Relaxed crystal structures

Bi2MnTe4 (R-3m), relaxed in rev-vdW-DF2:
{"group": "R-3m", "cell": {"a": 4.319, "c": 41.067}, "sites": [["Bi", "6c", 0, 0, 0.4224], ["Mn", "3a", 0, 0, 0], ["Te", "6c", 0, 0, 0.1321], ["Te", "6c", 0, 0, 0.2968]]}

MnGe2Se4 (C2/m), relaxed in r2SCAN+rVV10:
{"group": "C2/m", "cell": {"a": 12.486, "b": 7.485, "c": 7.523, "beta": 92.76}, "sites": [["Mn", "4g", 0, 0.2202, 0], ["Ge", "4i", 0.2402, 0, 0.6171], ["Ge", "4i", 0.2965, 0, 0.1725], ["Se", "4i", 0.1122, 0, 0.2072], ["Se", "4i", 0.3726, 0, 0.8868], ["Se", "8j", 0.1099, 0.2496, 0.697]]}

MnGe2Se4 (C2/m), relaxed in r2SCAN+U+rVV10:
{"group": "C2/m", "cell": {"a": 12.511, "b": 7.512, "c": 7.561, "beta": 92.91}, "sites": [["Mn", "4g", 0, 0.2236, 0], ["Ge", "4i", 0.2392, 0, 0.6184], ["Ge", "4i", 0.2953, 0, 0.1752], ["Se", "4i", 0.1118, 0, 0.2102], ["Se", "4i", 0.3692, 0, 0.8895], ["Se", "8j", 0.1101, 0.2513, 0.695]]}

MnPt2Se6 (P-31m), relaxed in r2SCAN+rVV10:
{"group": "P-31m", "cell": {"a": 6.371, "c": 5.408}, "sites": [["Mn", "1a", 0, 0, 0], ["Pt", "2c", "1/3", "2/3", 0], ["Se", "6k", 0.332, 0, 0.2471]]}
